Relaxed surfaces of NiRh3 (P63/mmc)

Miller indices refer to the conventional cell with roughly a = 5.3 Å, c = 4.3 Å. A slab's termination, or an adsorbate's site, needn't be the most stable one. Unless it was free, the lattice is the bulk crystal's, which may come from another functional.

A (10-10) slab (6 Ni and 18 Rh atoms, net moment 20.7 μB), relaxed in r2SCAN:
24
Lattice="4.2919 0 0 0 5.3245 0 0 0 26.6793" pbc="T T F"
Rh 1.073 0 7.266
Ni 1.073 2.662 7.356
Rh 3.219 1.368 7.918
Rh 3.219 3.956 7.918
Rh 1.073 1.351 9.53
Rh 1.073 3.974 9.53
Rh 3.219 0 10.264
Ni 3.219 2.662 10.263
Ni 1.073 0 11.818
Rh 1.073 2.662 11.797
Rh 3.219 1.313 12.547
Rh 3.219 4.012 12.547
Rh 1.073 1.313 14.133
Rh 1.073 4.012 14.133
Ni 3.219 0 14.861
Rh 3.219 2.662 14.882
Rh 1.073 0 16.415
Ni 1.073 2.662 16.416
Rh 3.219 1.351 17.149
Rh 3.219 3.974 17.149
Rh 1.073 1.368 18.762
Rh 1.073 3.956 18.762
Ni 3.219 2.662 19.323
Rh 3.219 0 19.414

A (10-10) slab (6 Ni and 18 Rh atoms, net moment 19.9 μB), relaxed in r2SCAN:
24
Lattice="4.2919 0 0 0 5.3245 0 0 0 26.6151" pbc="T T F"
Rh 1.073 1.35 7.297
Rh 1.073 3.975 7.297
Ni 3.219 0 7.943
Rh 3.219 2.662 7.889
Rh 1.073 0 9.472
Ni 1.073 2.662 9.483
Rh 3.219 1.358 10.21
Rh 3.219 3.967 10.21
Rh 1.073 1.349 11.794
Rh 1.073 3.976 11.794
Rh 3.219 0 12.544
Ni 3.219 2.662 12.523
Ni 1.073 0 14.092
Rh 1.073 2.662 14.071
Rh 3.219 1.313 14.821
Rh 3.219 4.011 14.821
Rh 1.073 1.304 16.405
Rh 1.073 4.02 16.405
Ni 3.219 0 17.132
Rh 3.219 2.662 17.143
Rh 1.073 0 18.726
Ni 1.073 2.662 18.672
Rh 3.219 1.312 19.318
Rh 3.219 4.012 19.318

A (0001) slab (6 Ni and 18 Rh atoms, net moment 20 μB), relaxed in r2SCAN:
24
Lattice="5.3245 0 0 -2.6623 4.6112 0 0 0 25.0698" pbc="T T F"
Rh 1.336 0.772 7.202
Rh 3.988 0.772 7.202
Ni 0 3.074 7.233
Rh 2.662 3.068 7.202
Ni 2.662 1.537 9.301
Rh 0 1.555 9.323
Rh -1.315 3.834 9.323
Rh 1.315 3.834 9.323
Rh 1.349 0.779 11.464
Rh 3.976 0.779 11.464
Ni 0 3.074 11.47
Rh 2.662 3.054 11.464
Ni 2.662 1.537 13.6
Rh 0 1.557 13.605
Rh -1.314 3.833 13.605
Rh 1.314 3.833 13.605
Rh 1.347 0.778 15.746
Rh 3.978 0.778 15.746
Rh 2.662 3.056 15.746
Ni 0 3.074 15.768
Ni 2.662 1.537 17.836
Rh 0 1.543 17.868
Rh -1.326 3.84 17.868
Rh 1.326 3.84 17.868

A (20-21) slab (12 Ni and 36 Rh atoms, net moment 41 μB), relaxed in r2SCAN:
48
Lattice="5.3245 0 0 2.6623 9.744 0 0 0 24.8528" pbc="T T F"
Rh 2.662 4.277 7.225
Rh 4.027 9.146 7.241
Rh 6.622 9.146 7.241
Ni 5.325 4.299 7.301
Rh 5.325 1.659 7.482
Rh 3.994 6.495 7.528
Rh 6.655 6.495 7.528
Ni 2.662 1.625 7.589
Rh 1.35 3.186 9.187
Rh 3.975 3.186 9.187
Rh 2.662 8.049 9.217
Ni 5.325 8.064 9.216
Ni 2.662 5.433 9.514
Rh 5.325 5.468 9.529
Rh 1.345 0.567 9.559
Rh 3.98 0.567 9.559
Rh 3.973 6.983 11.233
Rh 6.676 6.983 11.233
Ni 2.662 2.103 11.252
Rh 5.325 2.099 11.262
Rh 1.348 4.355 11.585
Rh 3.976 4.355 11.585
Ni 2.662 9.235 11.593
Rh 5.325 9.243 11.572
Rh 1.314 1.025 13.268
Rh 4.011 1.025 13.268
Ni 2.662 5.888 13.26
Rh 5.325 5.88 13.281
Rh 2.662 3.28 13.591
Ni 5.325 3.277 13.601
Rh 3.973 8.141 13.62
Rh 6.676 8.141 13.62
Rh 1.318 4.813 15.294
Rh 4.007 4.813 15.294
Ni 2.662 9.691 15.339
Rh 5.325 9.656 15.323
Rh 2.662 7.075 15.636
Ni 5.325 7.059 15.636
Rh 1.312 2.194 15.666
Rh 4.012 2.194 15.666
Ni 5.325 3.755 17.264
Rh 3.994 8.628 17.325
Rh 6.655 8.628 17.325
Rh 2.662 3.721 17.371
Ni 2.662 1.08 17.552
Rh 5.325 1.103 17.628
Rh 4.027 5.978 17.611
Rh 6.622 5.978 17.611

A (10-11) slab (8 Ni and 24 Rh atoms, net moment 27.4 μB), relaxed in r2SCAN:
32
Lattice="5.3245 0 0 2.6623 6.2995 0 0 0 26.383" pbc="T T F"
Rh 2.662 1.553 7.295
Ni 5.325 1.542 7.357
Rh 4.001 3.55 8.234
Rh 6.648 3.55 8.234
Rh 4.01 6.12 8.703
Rh 6.639 6.12 8.703
Ni 2.662 1.858 9.779
Rh 5.325 1.875 9.776
Rh 2.662 4.434 10.322
Ni 5.325 4.452 10.316
Rh 1.348 0.154 11.354
Rh 3.976 0.154 11.354
Rh 1.352 2.758 11.885
Rh 3.973 2.758 11.885
Ni 2.662 4.788 12.941
Rh 5.325 4.791 12.926
Ni 2.662 1.061 13.442
Rh 5.325 1.057 13.457
Rh 1.352 3.09 14.498
Rh 3.973 3.09 14.498
Rh 3.976 5.694 15.029
Rh 6.673 5.694 15.029
Rh 2.662 1.414 16.061
Ni 5.325 1.396 16.067
Ni 2.662 3.99 16.604
Rh 5.325 3.974 16.607
Rh 3.977 6.027 17.68
Rh 6.672 6.027 17.68
Rh 1.324 2.298 18.149
Rh 4.001 2.298 18.149
Ni 5.325 4.307 19.026
Rh 2.662 4.295 19.088

A (30-31) slab (16 Ni and 48 Rh atoms, net moment 55 μB), relaxed in r2SCAN:
64
Lattice="5.3245 0 0 2.6623 13.6765 0 0 0 25.2333" pbc="T T F"
Rh 4.03 8.838 7.267
Rh 6.619 8.838 7.267
Rh 2.662 11.095 7.254
Ni 5.325 11.083 7.345
Rh 1.327 6.274 7.945
Rh 3.998 6.274 7.945
Rh 2.662 4.044 7.971
Ni 5.325 4.083 8.047
Rh 5.325 1.523 8.601
Rh 4.027 12.939 8.583
Rh 6.622 12.939 8.583
Ni 2.662 1.491 8.705
Rh 2.662 8.063 9.382
Ni 5.325 8.082 9.378
Rh 4.012 10.355 9.389
Rh 6.637 10.355 9.389
Rh 1.352 3.27 10.079
Rh 3.972 3.27 10.079
Ni 2.662 5.53 10.069
Rh 5.325 5.563 10.083
Rh 1.344 0.746 10.807
Rh 3.981 0.746 10.807
Rh 2.662 12.145 10.784
Ni 5.325 12.15 10.793
Rh 3.971 7.324 11.526
Rh 6.678 7.324 11.526
Ni 2.662 9.609 11.544
Rh 5.325 9.607 11.526
Ni 2.662 2.509 12.268
Rh 5.325 2.499 12.286
Rh 1.347 4.778 12.292
Rh 3.978 4.778 12.292
Rh 3.978 11.385 12.941
Rh 6.672 11.385 12.941
Rh 5.325 13.663 12.947
Ni 2.662 13.653 12.965
Ni 2.662 6.553 13.689
Rh 5.325 6.556 13.707
Rh 3.971 8.838 13.707
Rh 6.678 8.838 13.707
Rh 1.319 1.74 14.426
Rh 4.006 1.74 14.426
Rh 2.662 4.017 14.449
Ni 5.325 4.013 14.441
Ni 2.662 10.632 15.164
Rh 5.325 10.599 15.151
Rh 3.972 12.892 15.155
Rh 6.677 12.892 15.155
Rh 1.312 5.807 15.845
Rh 4.012 5.807 15.845
Rh 2.662 8.099 15.852
Ni 5.325 8.08 15.856
Ni 5.325 0.995 16.528
Rh 2.662 0.963 16.632
Rh 1.298 3.223 16.65
Rh 4.027 3.223 16.65
Ni 5.325 12.079 17.186
Rh 3.998 9.888 17.289
Rh 6.652 9.888 17.289
Rh 2.662 12.119 17.263
Ni 5.325 5.079 17.889
Rh 2.662 5.068 17.979
Rh 4.03 7.325 17.967
Rh 6.619 7.325 17.967
